Relaxed structures from a DFT study of the fcc Ir(111) / C54 TiSi2(001) junction

They can include metastable forms and reference structures, such as a clean host or a free molecule. Learned potentials proposed many of the starting structures, and made any amorphous part.

The stack (15 Ir, 10 Si and 5 Ti atoms), relaxed in r2SCAN under constraints:
30
Lattice="4.744 0 0 -2.372 4.0961 0 0 0 33" pbc="T T F"
Ir 3.157 0 6.5
Ir 0.785 1.365 6.5
Ir 3.157 2.731 6.5
Ir 1.577 0 8.713
Ir 3.949 1.365 8.713
Ir 1.577 2.731 8.713
Ir 2.368 1.362 10.904
Ir 0.001 2.727 10.91
Ir -2.366 4.085 10.9
Ir 0.783 1.34 13.11
Ir 3.168 2.706 13.127
Ir 0.809 4.09 13.096
Ir 1.585 0.049 15.31
Ir 1.548 2.771 15.31
Ir -0.803 1.409 15.634
Si 2.663 0.647 17.464
Si 0.473 2.169 17.466
Ti -1.99 3.458 17.494
Si 3.938 0.09 19.627
Ti 1.568 1.412 19.626
Si -0.802 2.733 19.628
Si 0.376 0.689 21.756
Si 2.758 2.14 21.755
Ti 0.381 3.463 21.751
Si 1.567 0.086 23.904
Ti -0.805 1.416 23.904
Si 1.567 2.746 23.904
Si 2.753 0.698 26.038
Si 0.381 2.134 26.038
Ti -1.991 3.464 26.038

The stack (15 Ir, 10 Si and 5 Ti atoms), relaxed in r2SCAN under constraints:
30
Lattice="4.744 0 0 -2.372 4.0961 0 0 0 33" pbc="T T F"
Ir 3.157 0 6.5
Ir 0.785 1.365 6.5
Ir 3.157 2.731 6.5
Ir 1.577 0 8.713
Ir 3.949 1.365 8.713
Ir 1.577 2.731 8.713
Ir 2.376 1.349 10.899
Ir -0.002 2.723 10.909
Ir -2.369 4.095 10.903
Ir 0.814 1.356 13.108
Ir 3.157 2.708 13.095
Ir 0.805 4.075 13.126
Ir 1.531 0.023 15.31
Ir -0.813 1.415 15.31
Ir 1.544 2.761 15.638
Ti 2.73 0.722 17.484
Si 0.237 2.056 17.478
Si -1.895 3.489 17.474
Ti 0.359 0.723 19.653
Si 2.682 2.097 19.653
Si 0.409 3.444 19.652
Si 3.892 0.007 21.791
Si 1.57 1.439 21.792
Ti -0.827 2.771 21.783
Ti 2.731 0.721 23.956
Si 0.359 2.052 23.956
Si -2.013 3.487 23.956
Si 1.545 0.004 26.09
Si -0.827 1.439 26.09
Ti 1.545 2.769 26.09

The stack (15 Ir, 10 Si and 5 Ti atoms), relaxed in r2SCAN under constraints:
30
Lattice="4.744 0 0 -2.372 4.0961 0 0 0 33" pbc="T T F"
Ir 3.157 0 6.5
Ir 0.785 1.365 6.5
Ir 3.157 2.731 6.5
Ir 1.577 0 8.713
Ir 3.949 1.365 8.713
Ir 1.577 2.731 8.713
Ir 0.002 0 10.903
Ir 2.375 1.35 10.9
Ir -0.002 2.725 10.909
Ir 0.814 1.357 13.109
Ir 3.157 2.71 13.095
Ir 0.805 4.077 13.126
Ir 1.532 0.024 15.309
Ir -0.812 1.416 15.31
Ir 1.545 2.762 15.637
Ti 2.732 0.722 17.483
Si 0.238 2.055 17.477
Si -1.893 3.488 17.473
Ti 0.361 0.723 19.651
Si 2.684 2.097 19.651
Si 0.411 3.443 19.65
Si 3.894 0.007 21.789
Si 1.573 1.439 21.789
Ti -0.825 2.771 21.781
Ti 2.733 0.721 23.953
Si 0.361 2.051 23.953
Si -2.011 3.487 23.953
Si 1.547 0.003 26.087
Si -0.825 1.439 26.087
Ti 1.547 2.769 26.087

One of the parted halves (15 Ir atoms), relaxed in r2SCAN with the first 6 atoms held:
15
Lattice="4.744 0 0 -2.372 4.0961 0 0 0 33" pbc="T T F"
Ir 3.157 0 6.5
Ir 0.785 1.365 6.5
Ir 3.157 2.731 6.5
Ir 1.577 0 8.713
Ir 3.949 1.365 8.713
Ir 1.577 2.731 8.713
Ir 2.371 1.365 10.914
Ir -0.001 2.73 10.914
Ir 2.371 4.095 10.914
Ir 0.793 1.364 13.125
Ir -1.579 2.729 13.126
Ir 0.793 4.095 13.126
Ir -0.785 1.361 15.288
Ir 1.588 2.727 15.288
Ir -0.784 4.091 15.288

One of the parted halves (10 Si and 5 Ti atoms), relaxed in r2SCAN with the first 6 atoms held:
15
Lattice="4.744 0 0 -2.372 4.0961 0 0 0 33" pbc="T T F"
Si 1.567 0.086 23.904
Ti -0.805 1.416 23.904
Si 1.567 2.746 23.904
Si 2.753 0.698 26.038
Si 0.381 2.134 26.038
Ti -1.991 3.464 26.038
Si 2.793 0.68 17.482
Si 0.342 2.158 17.481
Ti -1.991 3.466 17.475
Si 3.938 0.095 19.623
Ti 1.567 1.419 19.606
Si -0.804 2.742 19.624
Si 0.386 0.688 21.76
Si 2.748 2.144 21.76
Ti 0.381 3.465 21.762
